Relaxed crystal structures

YBi3O4Cl4 (Pmm2), relaxed in r2SCAN+D4:
{"group": "Pmm2", "cell": {"a": 3.848, "b": 7.769, "c": 7.411}, "sites": [["Y", "1a", 0, 0, 0], ["Bi", "1b", 0, 0.5, -0.0023], ["Bi", "2h", 0.5, 0.2464, 0.6664], ["O", "1c", 0.5, 0, 0.831], ["O", "1d", 0.5, 0.5, 0.8366], ["O", "2g", 0, 0.2528, 0.8362], ["Cl", "1a", 0, 0, 0.48], ["Cl", "1b", 0, 0.5, 0.4766], ["Cl", "2h", 0.5, 0.2231, 0.1761]]}

BiSbO4 (C2/c), relaxed in r2SCAN+D4:
{"group": "C2/c", "cell": {"a": 12.019, "b": 4.906, "c": 5.471, "beta": 105.5}, "sites": [["Sb", "4c", 0.25, 0.25, 0], ["Bi", "4e", 0, 0.2596, 0.25], ["O", "8f", 0.1876, 0.0465, 0.6761], ["O", "8f", 0.096, 0.4071, 0.9619]]}

BiAsO4 (I41/a), relaxed in r2SCAN+D4:
{"group": "I4_1/a", "origin": 2, "cell": {"a": 5.083, "c": 11.656}, "sites": [["As", "4a", 0, 0.25, 0.125], ["Bi", "4b", 0, 0.25, 0.625], ["O", "16f", 0.1403, 0.0044, 0.2026]]}

YBiO2Cl2 (Imma), relaxed in r2SCAN+D4:
{"group": "Imma", "cell": {"a": 5.489, "b": 5.47, "c": 14.18}, "sites": [["Bi", "4e", 0, 0.25, 0.0835], ["Y", "4e", 0, 0.25, 0.5846], ["O", "8f", 0.2508, 0, 0], ["Cl", "4e", 0, 0.25, 0.8168], ["Cl", "4e", 0, 0.25, 0.3248]]}

Bi2ThO4Cl2 (I4/mmm), relaxed in r2SCAN+D4:
{"group": "I4/mmm", "cell": {"a": 3.931, "c": 20.204}, "sites": [["Th", "2a", 0, 0, 0], ["Bi", "4e", 0, 0, 0.3691], ["O", "8g", 0, 0.5, 0.069], ["Cl", "4e", 0, 0, 0.1973]]}

BiAlTeO6 (P312), relaxed in r2SCAN+D4:
{"group": "P312", "cell": {"a": 5.067, "c": 4.998}, "sites": [["Bi", "1a", 0, 0, 0], ["Al", "1d", "1/3", "2/3", 0.5], ["Te", "1f", "2/3", "1/3", 0.5], ["O", "6l", 0.3726, -0.0026, 0.2886]]}

LuBiO2Cl2 (P21/m), relaxed in r2SCAN+D4:
{"group": "P2_1/m", "cell": {"a": 7.682, "b": 3.736, "c": 7.598, "beta": 90.06}, "sites": [["Bi", "2e", 0.1302, 0.25, 0.1619], ["Lu", "2e", 0.6221, 0.25, 0.1539], ["O", "2e", 0.3735, 0.25, 0.0054], ["O", "2e", 0.8758, 0.25, 0.0013], ["Cl", "2e", 0.1604, 0.25, 0.6584], ["Cl", "2e", 0.5937, 0.25, 0.6639]]}

YBiO2Cl2 (P4/nmm), relaxed in r2SCAN+D4:
{"group": "P4/nmm", "origin": 2, "cell": {"a": 3.892, "c": 14.037}, "sites": [["Bi", "2c", 0.25, 0.25, 0.1754], ["Y", "2c", 0.25, 0.25, 0.6563], ["O", "4f", 0.75, 0.25, 0.2649], ["Cl", "2c", 0.25, 0.25, 0.9209], ["Cl", "2c", 0.25, 0.25, 0.4391]]}

BiAsO4 (I41/amd), relaxed in r2SCAN+D4:
{"group": "I4_1/amd", "origin": 2, "cell": {"a": 7.249, "c": 6.446}, "sites": [["Bi", "4a", 0, 0.75, 0.125], ["As", "4b", 0, 0.25, 0.375], ["O", "16h", 0, 0.0716, 0.2057]]}

LaBiO2Cl2 (P21/m), relaxed in r2SCAN:
{"group": "P2_1/m", "cell": {"a": 7.988, "b": 4.014, "c": 7.295, "beta": 90.02}, "sites": [["Bi", "2e", 0.1271, 0.25, 0.1563], ["La", "2e", 0.624, 0.25, 0.1855], ["O", "2e", 0.3668, 0.25, 0.0022], ["O", "2e", 0.8843, 0.25, 0.9961], ["Cl", "2e", 0.1381, 0.25, 0.6443], ["Cl", "2e", 0.6154, 0.25, 0.6407]]}

BiAlO3 (R3c), relaxed in r2SCAN+D4:
{"group": "R3c", "cell": {"a": 5.356, "c": 13.288}, "sites": [["Bi", "6a", 0, 0, 0], ["Al", "6a", 0, 0, 0.2252], ["O", "18b", 0.5441, 0.011, 0.9633]]}
